Relaxed crystal structures

NdPd3Se4 (Pm-3n), relaxed in r2SCAN:
{"group": "Pm-3n", "cell": {"a": 7.047}, "sites": [["Nd", "2a", 0, 0, 0], ["Pd", "6c", 0.25, 0, 0.5], ["Se", "8e", 0.25, 0.25, 0.25]]}

KPd2Se3 (R-3m), relaxed in r2SCAN:
{"group": "R-3m", "cell": {"a": 7.336, "c": 19.697}, "sites": [["K", "6c", 0, 0, 0.1995], ["Pd", "3a", 0, 0, 0], ["Pd", "9e", 0.5, 0, 0], ["Se", "18h", 0.163, 0.837, 0.6012]]}

RbPd2Se3 (P-3m1), relaxed in r2SCAN:
{"group": "P-3m1", "cell": {"a": 7.363, "c": 6.963}, "sites": [["Rb", "2d", "1/3", "2/3", 0.3946], ["Pd", "1a", 0, 0, 0], ["Pd", "3e", 0.5, 0, 0], ["Se", "6i", 0.17, 0.83, 0.8164]]}
